Relaxed structures from a DFT study of the reaction SiH3* + H* → SiH2* + H2(g) (elimination from an adsorbed fragment; the group's H leaves with the other site's H) at the two atoms of one dimer (Ge-SiH3 and Ge-H) on otherwise H-covered Si(001)-2×1

They can include metastable forms and reference structures, such as a clean host or a free molecule. Learned potentials proposed many of the starting structures, and made any amorphous part.

A slab (Ge2H50Si111), relaxed in r2SCAN+rVV10 with the first 64 atoms held:
163
Lattice="15.3748 0 0 0 15.3748 0 0 0 27.5" pbc="T T F"
H 1.922 0.789 6
H 5.766 0.789 6
H 9.609 0.789 6
H 13.453 0.789 6
H 1.922 3.055 6
H 5.766 3.055 6
H 9.609 3.055 6
H 13.453 3.055 6
H 1.922 4.633 6
H 5.766 4.633 6
H 9.609 4.633 6
H 13.453 4.633 6
H 1.922 6.899 6
H 5.766 6.899 6
H 9.609 6.899 6
H 13.453 6.899 6
H 1.922 8.476 6
H 5.766 8.476 6
H 9.609 8.476 6
H 13.453 8.476 6
H 1.922 10.742 6
H 5.766 10.742 6
H 9.609 10.742 6
H 13.453 10.742 6
H 1.922 12.32 6
H 5.766 12.32 6
H 9.609 12.32 6
H 13.453 12.32 6
H 1.922 14.586 6
H 5.766 14.586 6
H 9.609 14.586 6
H 13.453 14.586 6
Si 1.922 1.922 6.968
Si 5.766 1.922 6.968
Si 9.609 1.922 6.968
Si 13.453 1.922 6.968
Si 1.922 5.766 6.968
Si 5.766 5.766 6.968
Si 9.609 5.766 6.968
Si 13.453 5.766 6.968
Si 1.922 9.609 6.968
Si 5.766 9.609 6.968
Si 9.609 9.609 6.968
Si 13.453 9.609 6.968
Si 1.922 13.453 6.968
Si 5.766 13.453 6.968
Si 9.609 13.453 6.968
Si 13.453 13.453 6.968
Si 0 1.922 8.327
Si 3.844 1.922 8.327
Si 7.687 1.922 8.327
Si 11.531 1.922 8.327
Si 0 5.766 8.327
Si 3.844 5.766 8.327
Si 7.687 5.766 8.327
Si 11.531 5.766 8.327
Si 0 9.609 8.327
Si 3.844 9.609 8.327
Si 7.687 9.609 8.327
Si 11.531 9.609 8.327
Si 0 13.453 8.327
Si 3.844 13.453 8.327
Si 7.687 13.453 8.327
Si 11.531 13.453 8.327
Si 3.876 0 9.683
Si 7.654 0 9.683
Si 11.565 0 9.683
Si 15.342 0 9.684
Si 3.876 3.843 9.683
Si 7.655 3.844 9.684
Si 11.564 3.843 9.683
Si 15.343 3.843 9.683
Si 3.878 7.687 9.685
Si 7.656 7.687 9.686
Si 11.562 7.687 9.686
Si 15.341 7.687 9.685
Si 3.876 11.532 9.683
Si 7.655 11.531 9.684
Si 11.564 11.531 9.683
Si 15.343 11.532 9.683
Si 1.922 0 10.958
Si 9.609 0 10.955
Si 1.922 3.843 10.958
Si 9.609 3.844 10.958
Si 1.922 7.687 10.959
Si 9.609 7.687 10.966
Si 1.922 11.531 10.958
Si 9.61 11.531 10.958
Si 5.764 0 11.124
Si 13.453 0 11.125
Si 5.764 3.842 11.124
Si 13.454 3.84 11.122
Si 5.767 7.687 11.129
Si 13.45 7.687 11.128
Si 5.764 11.532 11.124
Si 13.454 11.534 11.122
Si 1.922 1.922 12.274
Si 9.609 1.92 12.272
Si 1.922 5.765 12.274
Si 9.609 5.762 12.28
Si 1.922 9.609 12.274
Si 9.61 9.612 12.279
Si 1.922 13.453 12.274
Si 9.609 13.454 12.272
Si 5.764 1.921 12.526
Si 13.453 1.921 12.527
Si 5.763 5.763 12.528
Si 13.454 5.759 12.524
Si 5.763 9.612 12.528
Si 13.454 9.615 12.524
Si 5.764 13.454 12.526
Si 13.453 13.454 12.527
Si 0.109 1.921 13.767
Si 3.734 1.922 13.768
Si 7.796 1.916 13.763
Si 11.421 1.916 13.765
Si 7.793 5.745 13.765
Si 11.427 5.737 13.764
Si 0.108 5.763 13.765
Si 3.733 5.765 13.77
Si 0.108 9.611 13.765
Si 3.733 9.609 13.77
Si 7.794 9.629 13.764
Si 11.427 9.637 13.764
Si 0.109 13.453 13.767
Si 3.734 13.453 13.768
Si 7.796 13.458 13.763
Si 11.421 13.459 13.765
Si 0.717 0 14.987
Si 3.126 0 14.987
Si 8.404 0 14.985
Si 10.812 0 14.986
Si 0.717 3.843 14.987
Si 3.126 3.843 14.988
Si 8.402 3.83 14.989
Si 10.811 3.829 14.991
Si 0.71 7.687 14.982
Si 3.117 7.687 14.987
Ge 8.357 7.687 15.05
Ge 10.853 7.687 15.022
Si 0.717 11.531 14.987
Si 3.126 11.532 14.988
Si 8.402 11.544 14.988
Si 10.811 11.546 14.991
H 0.182 -0.001 16.38
H 3.661 0 16.381
H 7.866 0 16.378
H 11.349 0 16.38
H 0.181 3.843 16.381
H 3.661 3.843 16.382
H 7.863 3.826 16.381
H 11.349 3.831 16.384
H 0.175 7.687 16.376
H 3.637 7.687 16.386
H 0.181 11.531 16.381
H 3.661 11.532 16.382
H 7.862 11.547 16.381
H 11.349 11.544 16.384
H 11.41 7.688 16.455
H 6.056 7.712 17.275
Si 7.541 7.689 17.275
H 8.007 6.471 17.983
H 8.043 8.888 17.992

A slab (Ge2H48Si111, net moment 2 μB), relaxed in r2SCAN+rVV10 with the first 64 atoms held:
161
Lattice="15.3748 0 0 0 15.3748 0 0 0 27.5" pbc="T T F"
H 1.922 0.789 6
H 5.766 0.789 6
H 9.609 0.789 6
H 13.453 0.789 6
H 1.922 3.055 6
H 5.766 3.055 6
H 9.609 3.055 6
H 13.453 3.055 6
H 1.922 4.633 6
H 5.766 4.633 6
H 9.609 4.633 6
H 13.453 4.633 6
H 1.922 6.899 6
H 5.766 6.899 6
H 9.609 6.899 6
H 13.453 6.899 6
H 1.922 8.476 6
H 5.766 8.476 6
H 9.609 8.476 6
H 13.453 8.476 6
H 1.922 10.742 6
H 5.766 10.742 6
H 9.609 10.742 6
H 13.453 10.742 6
H 1.922 12.32 6
H 5.766 12.32 6
H 9.609 12.32 6
H 13.453 12.32 6
H 1.922 14.586 6
H 5.766 14.586 6
H 9.609 14.586 6
H 13.453 14.586 6
Si 1.922 1.922 6.968
Si 5.766 1.922 6.968
Si 9.609 1.922 6.968
Si 13.453 1.922 6.968
Si 1.922 5.766 6.968
Si 5.766 5.766 6.968
Si 9.609 5.766 6.968
Si 13.453 5.766 6.968
Si 1.922 9.609 6.968
Si 5.766 9.609 6.968
Si 9.609 9.609 6.968
Si 13.453 9.609 6.968
Si 1.922 13.453 6.968
Si 5.766 13.453 6.968
Si 9.609 13.453 6.968
Si 13.453 13.453 6.968
Si 0 1.922 8.327
Si 3.844 1.922 8.327
Si 7.687 1.922 8.327
Si 11.531 1.922 8.327
Si 0 5.766 8.327
Si 3.844 5.766 8.327
Si 7.687 5.766 8.327
Si 11.531 5.766 8.327
Si 0 9.609 8.327
Si 3.844 9.609 8.327
Si 7.687 9.609 8.327
Si 11.531 9.609 8.327
Si 0 13.453 8.327
Si 3.844 13.453 8.327
Si 7.687 13.453 8.327
Si 11.531 13.453 8.327
Si 3.875 0 9.683
Si 7.653 0 9.682
Si 11.565 0 9.683
Si 15.342 0 9.684
Si 3.874 3.842 9.681
Si 7.655 3.844 9.684
Si 11.563 3.844 9.684
Si 15.343 3.843 9.683
Si 3.878 7.687 9.685
Si 7.658 7.687 9.688
Si 11.564 7.687 9.686
Si 15.342 7.687 9.686
Si 3.874 11.532 9.681
Si 7.655 11.531 9.684
Si 11.563 11.531 9.684
Si 15.344 11.532 9.683
Si 1.922 0 10.958
Si 9.608 0 10.954
Si 1.922 3.844 10.959
Si 9.61 3.844 10.961
Si 1.923 7.687 10.96
Si 9.613 7.687 10.967
Si 1.922 11.531 10.959
Si 9.61 11.53 10.961
Si 5.764 0 11.124
Si 13.454 0 11.125
Si 5.762 3.84 11.12
Si 13.455 3.84 11.123
Si 5.767 7.687 11.128
Si 13.452 7.687 11.129
Si 5.762 11.535 11.12
Si 13.455 11.535 11.123
Si 1.921 1.922 12.274
Si 9.608 1.919 12.271
Si 1.924 5.765 12.276
Si 9.61 5.768 12.285
Si 1.924 9.609 12.276
Si 9.61 9.607 12.285
Si 1.922 13.453 12.274
Si 9.608 13.455 12.271
Si 5.764 1.921 12.525
Si 13.453 1.921 12.527
Si 5.758 5.758 12.522
Si 13.459 5.76 12.525
Si 5.759 9.616 12.522
Si 13.459 9.615 12.525
Si 5.764 13.454 12.525
Si 13.453 13.454 12.527
Si 0.109 1.922 13.768
Si 3.734 1.922 13.767
Si 7.795 1.916 13.762
Si 11.42 1.914 13.764
Si 7.785 5.737 13.757
Si 11.435 5.735 13.769
Si 0.111 5.764 13.768
Si 3.735 5.765 13.772
Si 0.112 9.61 13.768
Si 3.735 9.609 13.772
Si 7.785 9.637 13.757
Si 11.435 9.64 13.769
Si 0.109 13.453 13.768
Si 3.734 13.453 13.768
Si 7.795 13.459 13.763
Si 11.42 13.461 13.764
Si 0.718 0 14.987
Si 3.126 0 14.987
Si 8.404 0 14.985
Si 10.811 0 14.986
Si 0.718 3.843 14.989
Si 3.127 3.843 14.989
Si 8.401 3.83 14.988
Si 10.81 3.825 14.99
Si 0.716 7.687 14.987
Si 3.126 7.687 14.991
Ge 8.316 7.688 15.039
Ge 10.846 7.688 15.03
Si 0.719 11.532 14.989
Si 3.127 11.532 14.989
Si 8.402 11.545 14.988
Si 10.811 11.55 14.99
H 0.182 0 16.381
H 3.662 0 16.381
H 7.865 0 16.378
H 11.349 0 16.379
H 0.182 3.843 16.382
H 3.663 3.842 16.383
H 7.862 3.827 16.38
H 11.348 3.825 16.383
H 0.18 7.687 16.38
H 3.656 7.687 16.387
H 0.182 11.531 16.382
H 3.663 11.534 16.383
H 7.862 11.546 16.38
H 11.348 11.55 16.383
Si 7.275 7.682 17.143
H 7.523 6.453 17.944
H 7.557 8.884 17.974
